Relaxed crystal structures

TiRe (Pm-3m), relaxed in r2SCAN:
{"group": "Pm-3m", "cell": {"a": 3.104}, "sites": [["Ti", "1a", 0, 0, 0], ["Re", "1b", 0.5, 0.5, 0.5]]}

TiNi (Pm-3m), relaxed in r2SCAN:
{"group": "Pm-3m", "cell": {"a": 2.988}, "sites": [["Ti", "1a", 0, 0, 0], ["Ni", "1b", 0.5, 0.5, 0.5]]}

TiCd (P4/mmm), relaxed in r2SCAN:
{"group": "P4/mmm", "cell": {"a": 2.901, "c": 4.435}, "sites": [["Ti", "1a", 0, 0, 0], ["Cd", "1d", 0.5, 0.5, 0.5]]}

TiCd (Pm-3m), no spin, relaxed in r2SCAN:
{"group": "Pm-3m", "cell": {"a": 3.33}, "sites": [["Ti", "1a", 0, 0, 0], ["Cd", "1b", 0.5, 0.5, 0.5]]}

TiZn (Fd-3m), relaxed in r2SCAN:
{"group": "Fd-3m", "origin": 1, "cell": {"a": 6.322}, "sites": [["Ti", "8a", 0, 0, 0], ["Zn", "8b", 0.5, 0.5, 0.5]]}

TiCo (Pm-3m), no spin, relaxed in r2SCAN:
{"group": "Pm-3m", "cell": {"a": 2.95}, "sites": [["Ti", "1a", 0, 0, 0], ["Co", "1b", 0.5, 0.5, 0.5]]}

TiMn (Pm-3m), relaxed in r2SCAN:
{"group": "Pm-3m", "cell": {"a": 3.026}, "sites": [["Ti", "1a", 0, 0, 0], ["Mn", "1b", 0.5, 0.5, 0.5]]}

TiHg (P4/mmm), relaxed in r2SCAN:
{"group": "P4/mmm", "cell": {"a": 3.011, "c": 4.103}, "sites": [["Ti", "1a", 0, 0, 0], ["Hg", "1d", 0.5, 0.5, 0.5]]}
